Relaxed surfaces of LaAsSe (Pnma)

Miller indices refer to the conventional cell with roughly a = 18.2 Å, b = 4.0 Å, c = 4.2 Å. A slab's termination, or an adsorbate's site, needn't be the most stable one. Unless it was free, the lattice is the bulk crystal's, which may come from another functional.

A (211) slab (16 As, 16 La and 16 Se atoms), relaxed in r2SCAN with the first 24 atoms held:
48
Lattice="5.8366 0 0 -0.1998 19.1286 0 0 0 25.2999" pbc="T T F"
La 3.003 1.138 10.598
La 0.115 10.664 10.718
Se 0.093 1.905 10.852
Se 3.025 11.436 10.956
As 4.294 7.782 11.074
As 4.194 17.461 11.111
As 1.742 7.789 11.448
As 1.642 17.239 11.411
Se 3.011 4.135 11.566
Se 0.107 13.666 11.67
La 0.085 4.907 11.804
La 3.034 14.433 11.925
La 0.185 0.249 13.375
La 3.133 9.775 13.495
Se 3.111 1.016 13.629
Se 0.207 10.547 13.734
As 1.476 6.893 13.852
As 1.376 16.572 13.888
As 4.761 6.899 14.226
As 4.661 16.349 14.189
Se 0.193 3.246 14.344
Se 3.125 12.777 14.448
La 3.103 4.018 14.582
La 0.215 13.543 14.702
Se 3.012 2.668 7.86
Se 0.1 12.212 7.925
La 0.098 2.027 8.028
La 3.02 11.571 8.131
Se 0.089 4.927 8.714
As 4.675 8.586 8.78
Se 2.994 14.449 8.824
As 4.573 18.074 8.752
As 1.191 18.067 8.94
La 3.001 5.704 9.028
As 1.342 8.513 8.963
La 0.069 15.192 9.1
La 2.949 18.619 16.2
As 1.876 6.169 16.337
La 0.217 8.978 16.272
As 1.828 15.743 16.36
Se 0.224 0.233 16.476
As 4.379 6.096 16.52
As 4.282 15.736 16.547
Se 3.129 9.754 16.586
La 0.198 3.11 17.169
La 3.12 12.655 17.272
Se 3.118 2.47 17.375
Se 0.206 12.014 17.44

A (100) slab (4 As, 4 La and 4 Se atoms), relaxed in r2SCAN:
12
Lattice="4.0558 0 0 0 4.1971 0 0 0 31.5159" pbc="T T F"
Se 1.014 0.985 7.749
La 3.042 3.076 8.645
As 3.042 0.785 11.141
As 1.014 3.398 11.269
La 1.014 1.13 13.781
Se 3.042 3.216 14.588
Se 1.014 1.118 16.928
La 3.042 3.229 17.735
As 3.042 1.3 20.246
As 1.014 2.884 20.375
La 1.014 0.977 22.871
Se 3.042 3.084 23.767

A (111) slab (16 As, 16 La and 16 Se atoms), relaxed in r2SCAN with the first 17 atoms held:
48
Lattice="5.8366 0 0 2.8184 18.4495 0 0 0 26.9991" pbc="T T F"
Se 3.111 2.197 11.365
Se 6.03 4.509 11.735
La 3.103 5.308 11.855
As 4.394 17.154 12.159
As 7.679 16.979 12.49
La 6.152 10.375 12.794
Se 3.225 11.174 12.913
Se 6.143 13.486 13.284
La 3.233 14.282 13.419
As 4.494 7.58 13.58
As 1.942 7.642 13.949
La 3.203 0.94 14.109
Se 0.293 1.736 14.245
Se 3.211 4.048 14.615
La 6.121 4.847 14.735
As 7.412 16.693 15.039
As 4.86 16.518 15.37
Se 6.056 2.478 8.29
As 4.366 8.433 8.274
As 1.921 8.454 8.37
La 3.139 1.851 8.543
Se 3.132 4.819 8.827
La 6.05 5.619 8.935
As 4.756 17.43 9.712
As 7.18 17.491 9.823
La 3.207 10.926 9.892
Se 6.122 11.642 10.054
Se 3.186 13.931 10.368
La 6.103 14.669 10.522
As 4.813 8.04 10.633
As 1.477 8.003 10.716
La 0.214 1.365 11.216
La 3.261 9.902 15.618
Se 6.18 10.797 15.787
Se 3.275 12.969 16.129
As 4.882 7.218 16.159
La 6.202 13.915 16.263
As 1.539 7.201 16.395
La 0.31 0.499 16.994
Se 3.226 1.312 17.201
La 3.204 4.204 17.445
Se 6.122 3.705 17.743
As 4.498 16.234 17.852
As 7.92 16.15 17.853
La 6.192 9.786 18.401
Se 3.275 10.17 18.805
La 3.267 13.419 18.915
Se 6.189 12.68 19.192

A (111) slab (16 As, 16 La and 16 Se atoms), relaxed in r2SCAN with the first 17 atoms held:
48
Lattice="5.8366 0 0 2.8184 18.4495 0 0 0 26.9991" pbc="T T F"
Se 3.111 2.197 11.365
Se 6.03 4.509 11.735
La 3.103 5.308 11.855
As 4.394 17.154 12.159
As 7.679 16.979 12.49
La 6.152 10.375 12.794
Se 3.225 11.174 12.913
Se 6.143 13.486 13.284
La 3.233 14.282 13.419
As 4.494 7.58 13.58
As 1.942 7.642 13.949
La 3.203 0.94 14.109
Se 0.293 1.736 14.245
Se 3.211 4.048 14.615
La 6.121 4.847 14.735
As 7.412 16.693 15.039
As 4.86 16.518 15.37
Se 6.055 2.492 8.29
As 4.351 8.446 8.262
As 1.931 8.466 8.352
La 3.136 1.837 8.537
Se 3.132 4.825 8.822
La 6.049 5.587 8.934
As 4.732 17.434 9.701
As 7.146 17.516 9.732
La 3.207 10.965 9.904
Se 6.123 11.653 10.044
Se 3.188 13.947 10.361
La 6.107 14.7 10.524
As 4.819 8.043 10.614
As 1.469 8.008 10.692
La 0.208 1.355 11.212
La 3.265 9.903 15.625
Se 6.185 10.798 15.785
Se 3.287 12.971 16.134
As 4.889 7.217 16.164
La 6.217 13.922 16.277
As 1.536 7.197 16.394
La 0.308 0.47 16.998
Se 3.226 1.3 17.201
La 3.203 4.187 17.449
Se 6.121 3.697 17.735
As 4.532 16.229 17.861
As 7.961 16.126 17.958
La 6.198 9.782 18.405
Se 3.282 10.15 18.804
La 3.282 13.412 18.931
Se 6.202 12.664 19.197

A (111) slab (32 As, 32 La and 32 Se atoms), relaxed in r2SCAN with the first 36 atoms held:
96
Lattice="11.6731 0 0 2.8184 18.4495 0 0 0 27.1596" pbc="T T F"
Se 3.125 13.947 11.825
Se 8.962 13.947 11.825
La 6.052 14.744 11.96
La 11.888 14.744 11.96
As 1.476 8.041 12.121
As 7.312 8.041 12.121
As 4.761 8.104 12.49
As 10.597 8.104 12.49
La 6.021 1.401 12.65
La 11.858 1.401 12.65
Se 3.111 2.197 12.786
Se 8.948 2.197 12.786
Se 6.03 4.509 13.156
Se 11.866 4.509 13.156
La 3.103 5.308 13.276
La 8.939 5.308 13.276
As 4.394 17.154 13.58
As 10.231 17.154 13.58
As 7.679 16.979 13.911
As 13.515 16.979 13.911
La 6.152 10.375 14.215
La 11.988 10.375 14.215
Se 3.225 11.174 14.334
Se 9.061 11.174 14.334
Se 6.143 13.486 14.704
Se 11.98 13.486 14.704
La 3.233 14.282 14.84
La 9.07 14.282 14.84
As 4.494 7.58 15.001
As 10.33 7.58 15.001
As 1.942 7.642 15.37
As 7.779 7.642 15.37
La 3.203 0.94 15.53
La 9.039 0.94 15.53
Se 0.293 1.736 15.666
Se 6.129 1.736 15.666
As 7.021 17.68 8.253
As 4.362 18.141 8.329
Se 3.09 11.971 8.375
Se 8.924 11.978 8.392
As 13.388 17.747 8.389
La 6.013 11.28 8.702
La 11.857 11.339 8.693
Se 5.988 14.238 8.92
Se 11.78 14.324 8.878
La 8.857 15.031 9.105
La 3.051 15.071 9.066
As 1.868 8.548 9.74
As 7.702 8.528 9.738
La 9.03 1.886 9.841
La 3.136 1.992 9.814
Se 6.095 2.596 9.77
Se 11.889 2.7 9.861
As 4.36 8.498 9.923
As 10.191 8.496 9.92
Se 8.96 4.92 10.233
Se 3.133 4.984 10.23
La 6.042 5.678 10.396
La 11.858 5.711 10.406
As 7.107 17.531 10.633
As 4.588 17.597 10.709
As 13.051 17.553 10.807
As 10.472 17.416 11.043
La 3.128 10.862 11.371
La 8.965 10.851 11.372
Se 6.052 11.675 11.532
Se 11.884 11.673 11.517
Se 3.195 4.004 15.998
Se 9.038 4.016 15.98
La 6.116 4.831 16.116
La 11.954 4.851 16.111
As 4.824 16.697 16.161
As 7.357 16.669 16.349
As 13.195 16.722 16.44
As 10.675 16.59 16.703
La 3.202 9.998 17.087
La 9.09 9.986 17.079
Se 6.125 10.734 17.281
Se 11.979 10.797 17.28
La 6.147 13.649 17.544
As 4.886 7.19 17.581
As 10.735 7.195 17.587
Se 9.01 13.046 17.689
La 11.929 13.869 17.67
As 1.557 7.151 17.762
As 7.38 7.152 17.757
Se 3.234 13.167 17.772
La 0.281 0.714 18.3
La 6.235 0.495 18.351
Se 9.104 1.399 18.611
Se 3.218 1.2 18.68
La 3.237 4.28 18.802
La 9.04 4.389 18.79
Se 6.14 3.639 19.081
Se 11.983 3.668 19.081
As 10.612 16.347 19.067

A (011) slab (16 As, 16 La and 16 Se atoms), relaxed in r2SCAN with the first 16 atoms held:
48
Lattice="5.8366 0 0 0 18.2176 0 0 0 27.1965" pbc="T T F"
As 1.576 0.06 11.963
As 4.494 9.049 11.963
As 1.942 9.169 12.317
As 4.86 18.157 12.317
La 3.203 2.576 13.535
Se 0.293 3.384 13.543
Se 3.211 5.725 13.543
La 0.284 6.533 13.535
La 3.333 11.685 13.661
Se 0.407 12.492 13.653
Se 3.325 14.834 13.653
La 0.415 15.642 13.661
As 4.594 0.06 14.879
As 1.676 9.049 14.879
As 4.96 9.169 15.234
As 2.042 18.157 15.234
Se 0.348 12.456 7.698
Se 3.266 14.871 7.698
La 3.264 11.812 8.069
La 0.346 15.514 8.069
As 4.889 9.176 9.525
As 1.971 18.151 9.525
As 1.553 9.144 9.714
As 4.471 18.182 9.714
La 0.281 2.654 10.641
Se 3.204 3.407 10.578
Se 0.286 5.702 10.578
La 3.199 6.455 10.641
La 0.341 11.684 10.803
Se 3.261 12.536 10.778
Se 0.342 14.79 10.778
La 3.259 15.643 10.803
La 0.358 2.575 16.393
Se 3.275 3.427 16.418
Se 0.357 5.682 16.418
La 3.277 6.534 16.393
La 0.419 11.763 16.555
Se 3.332 12.516 16.619
Se 0.413 14.811 16.619
La 3.337 15.563 16.555
As 4.983 0.035 17.483
As 2.065 9.073 17.483
As 1.647 0.067 17.672
As 4.565 9.042 17.672
La 3.272 2.704 19.127
La 0.354 6.405 19.127
Se 0.351 3.347 19.498
Se 3.27 5.762 19.498

A (312) slab (24 As, 24 La and 24 Se atoms), relaxed in r2SCAN with the first 30 atoms held:
72
Lattice="9.1331 0 0 1.6734 19.0564 0 0 0 27.1521" pbc="T T F"
La 1.552 9.643 11.291
Se 0.637 0.931 11.384
La 7.92 13.699 11.561
La 5.071 18.945 12.027
Se 1.547 12.656 12.205
La 0.632 3.945 12.298
Se 4.312 10.145 12.409
As 3.429 16.061 12.438
As 2.592 6.648 12.474
As 5.123 6.392 12.897
As 5.96 16.036 12.932
Se 3.403 2.896 12.962
La 7.083 9.096 13.073
Se 6.168 0.384 13.165
La 4.318 13.152 13.343
La 10.602 18.398 13.809
Se 7.078 12.11 13.987
La 6.163 3.398 14.08
Se 9.843 9.598 14.19
As 8.96 15.514 14.22
As 8.123 6.101 14.256
Se 8.934 2.349 14.743
As 1.521 5.846 14.678
As 2.358 15.489 14.714
La 3.481 8.549 14.854
Se 4.24 18.894 14.947
La 9.849 12.605 15.125
La 7 17.851 15.591
Se 3.476 11.563 15.768
La 2.561 2.851 15.861
Se 8.006 2.018 7.781
La 1.438 0.93 8.663
Se 2.553 11.263 8.776
La 8.158 4.799 8.871
As 10.554 16.964 9.088
As 9.774 7.552 9.206
Se 1.623 3.845 9.385
Se 4.249 1.384 9.472
La 5.13 10.324 9.681
La 2.571 14.043 9.81
As 3.74 16.865 9.9
As 2.987 7.277 9.989
La 6.971 0.414 10.195
Se 5.246 13.198 10.411
La 4.231 4.402 10.6
Se 7.908 10.718 10.597
As 6.237 7.114 10.66
As 7.05 16.55 10.693
Se 7.02 3.372 11.16
As 8.658 6.812 11.271
As 9.479 16.534 11.294
As 4.588 5.682 15.881
As 5.441 15.016 15.858
Se 6.226 9.122 15.992
As 7.009 5.38 16.492
As 7.869 15 16.459
Se 5.339 1.776 16.555
La 9.015 8.091 16.552
Se 9.674 18.352 16.741
La 6.275 12.08 16.957
As 1.126 5.217 17.163
As 2.046 14.685 17.252
La 3.215 17.507 17.342
La 8.116 2.169 17.471
Se 8.997 11.11 17.68
Se 2.49 8.649 17.767
As 3.472 4.942 17.946
As 4.365 14.586 18.064
La 5.088 7.694 18.281
Se 1.56 1.231 18.376
La 2.675 11.564 18.489
Se 5.24 10.476 19.372

A (101) slab (12 As, 12 La and 12 Se atoms), relaxed in r2SCAN:
36
Lattice="4.0558 0 0 0 18.6948 0 0 0 28.5896" pbc="T T F"
Se 3.042 15.988 7.875
La 3.042 13.294 8.912
As 3.042 1.39 9.371
As 1.014 10.746 9.402
La 1.014 17.265 9.624
Se 3.042 6.867 9.753
Se 1.014 14.364 10.694
La 3.042 4.157 10.805
As 1.014 1.56 10.948
As 3.042 11.016 10.993
La 1.014 8.22 11.419
Se 3.042 17.075 11.937
Se 1.014 5.319 12.573
La 3.042 14.075 12.953
As 3.042 2.228 13.512
As 1.014 11.542 13.499
Se 3.042 8.094 13.797
La 1.014 18.308 13.756
La 3.042 5.098 14.834
Se 1.014 15.312 14.793
As 1.014 2.484 15.077
As 3.042 11.864 15.091
La 1.014 9.332 15.637
Se 3.042 18.088 16.017
Se 1.014 6.332 16.652
La 3.042 15.186 17.171
As 3.042 3.151 17.642
As 1.014 12.39 17.597
La 1.014 0.555 17.784
Se 3.042 9.043 17.895
Se 1.014 16.54 18.837
La 3.042 6.141 18.966
As 1.014 3.322 19.218
As 3.042 12.661 19.188
La 1.014 10.112 19.677
Se 1.014 7.418 20.715

A (101) slab (20 As, 20 La and 20 Se atoms), relaxed in r2SCAN:
60
Lattice="4.0558 0 0 0 18.6948 0 0 0 36.7696" pbc="T T F"
Se 3.042 16.008 7.832
La 3.042 13.286 8.808
As 3.042 1.433 9.374
As 1.014 10.731 9.393
La 1.014 17.289 9.594
Se 3.042 6.931 9.851
Se 1.014 14.365 10.58
La 3.042 4.196 10.838
As 1.014 1.579 10.951
As 3.042 11.061 10.961
La 1.014 8.273 11.537
Se 3.042 17.073 11.899
Se 1.014 5.344 12.61
La 3.042 13.993 12.789
As 3.042 2.231 13.544
As 1.014 11.495 13.529
La 1.014 18.299 13.765
Se 3.042 8.143 13.919
Se 1.014 15.267 14.587
La 3.042 5.108 14.85
As 1.014 2.477 15.116
As 3.042 11.914 15.089
La 1.014 9.376 15.827
Se 3.042 17.985 16.022
Se 1.014 6.362 16.656
La 3.042 14.932 16.81
As 3.042 3.17 17.599
As 1.014 12.429 17.607
La 1.014 0.529 17.866
Se 3.042 9.107 18.089
Se 1.014 16.184 18.681
La 3.042 6.067 18.904
As 1.014 3.426 19.171
As 3.042 12.862 19.162
La 1.014 10.359 19.959
Se 3.042 0.234 20.113
Se 1.014 7.306 20.747
La 3.042 15.915 20.943
As 3.042 4.119 21.653
As 1.014 13.376 21.68
La 1.014 1.488 21.919
Se 3.042 10.024 22.182
Se 1.014 17.148 22.85
La 3.042 6.992 23.005
As 1.014 4.365 23.225
As 3.042 13.795 23.241
La 1.014 11.298 23.981
Se 3.042 1.252 24.16
Se 1.014 8.218 24.87
La 3.042 17.018 25.232
As 3.042 5.017 25.818
As 1.014 14.23 25.809
La 1.014 2.4 25.932
Se 3.042 10.926 26.19
Se 1.014 18.36 26.918
La 3.042 8.002 27.175
As 1.014 5.163 27.395
As 3.042 14.56 27.377
La 1.014 12.005 27.961
Se 1.014 9.283 28.938

A (412) slab (24 As, 24 La and 24 Se atoms), relaxed in r2SCAN with the first 30 atoms held:
72
Lattice="9.1331 0 0 -3.8576 19.6841 0 0 0 26.1442" pbc="T T F"
As 6.194 6.459 11.148
Se 0.637 0.158 11.27
Se 7.005 2.678 11.294
Se -1.219 9.947 11.4
Se 5.149 12.467 11.424
As -0.408 6.166 11.546
La -0.46 18.745 11.817
La 1.552 8.842 11.966
As -2.102 15.836 11.965
La 0.632 3.077 12.453
As 0.429 15.766 12.454
La -1.213 12.858 12.602
As 2.592 5.753 12.873
Se 3.403 1.972 13.019
Se 2.311 19.136 12.995
Se 4.312 9.241 13.125
Se 1.547 11.761 13.149
As 5.123 5.46 13.271
La 5.071 18.039 13.542
La 7.083 8.136 13.691
As 3.429 15.131 13.69
La 6.163 2.371 14.178
As 5.96 15.06 14.179
La 4.318 12.152 14.327
As 8.123 5.047 14.598
Se -0.199 1.266 14.744
Se -1.291 18.43 14.72
Se 0.71 8.535 14.85
Se -2.055 11.055 14.874
As 1.521 4.754 14.996
Se 7.979 1.556 7.779
Se 6.098 11.377 7.899
La 1.435 0.506 8.569
La -0.433 10.353 8.694
As 5.027 17.055 8.718
As 6.889 7.283 8.829
La 8.045 4.308 9.046
La 6.15 14.1 9.179
Se 4.246 0.794 9.416
As 0.213 7.095 9.359
Se 1.586 3.355 9.534
As -1.787 16.877 9.515
Se 2.378 10.629 9.579
Se -0.303 13.156 9.677
La 3.116 19.466 10.036
La 5.106 9.599 10.176
As 1.522 16.461 10.272
As 3.456 6.669 10.575
La 4.227 3.707 10.788
La 2.349 13.52 10.919
As 3.951 16.398 10.868
La 1.509 17.377 15.225
As -0.093 14.499 15.276
La 3.488 7.506 15.356
As 4.259 4.543 15.569
As 2.335 14.436 15.873
La 2.609 1.614 15.968
La 0.742 11.431 16.108
Se 4.161 17.741 16.467
Se 5.337 0.584 16.565
Se 6.13 7.858 16.61
As 5.645 14.02 16.629
Se 3.47 10.418 16.728
As 7.502 4.118 16.785
La -2.292 16.797 16.965
La -0.329 6.905 17.098
As 0.826 3.93 17.315
As -1.169 13.842 17.426
La 8.148 0.86 17.45
La 6.28 10.707 17.576
Se -2.24 19.52 18.245
Se -0.263 9.657 18.366

A (011) slab (16 As, 16 La and 16 Se atoms), relaxed in r2SCAN with the first 16 atoms held:
48
Lattice="5.8366 0 0 0 18.2176 0 0 0 27.4325" pbc="T T F"
As 1.576 0.06 12.081
As 4.494 9.049 12.081
As 1.942 9.169 12.435
As 4.86 18.157 12.435
La 3.203 2.576 13.653
Se 0.293 3.384 13.661
Se 3.211 5.725 13.661
La 0.284 6.533 13.653
La 3.333 11.685 13.779
Se 0.407 12.492 13.771
Se 3.325 14.834 13.771
La 0.415 15.642 13.779
As 4.594 0.06 14.997
As 1.676 9.049 14.997
As 4.96 9.169 15.352
As 2.042 18.157 15.352
Se 0.259 3.316 7.732
Se 3.177 5.793 7.732
La 3.178 2.697 8.104
La 0.26 6.411 8.104
As 4.883 9.124 9.636
As 1.965 18.203 9.636
As 4.413 0.026 9.814
As 1.495 9.083 9.814
La 0.259 2.532 10.792
Se 3.181 3.465 10.801
Se 0.263 5.643 10.801
La 3.178 6.576 10.792
Se 3.282 12.495 10.805
Se 0.363 14.831 10.805
La 0.363 11.797 10.865
La 3.282 15.53 10.865
La 0.336 2.688 16.567
Se 3.254 3.387 16.627
Se 0.336 5.722 16.627
La 3.254 6.421 16.567
La 0.44 11.641 16.641
Se 3.355 12.574 16.631
Se 0.436 14.752 16.631
La 3.358 15.685 16.641
As 2.123 9.135 17.619
As 5.041 18.192 17.619
As 1.653 0.015 17.797
As 4.571 9.094 17.797
La 3.358 11.806 19.329
La 0.44 15.52 19.329
Se 0.44 12.424 19.7
Se 3.359 14.902 19.7
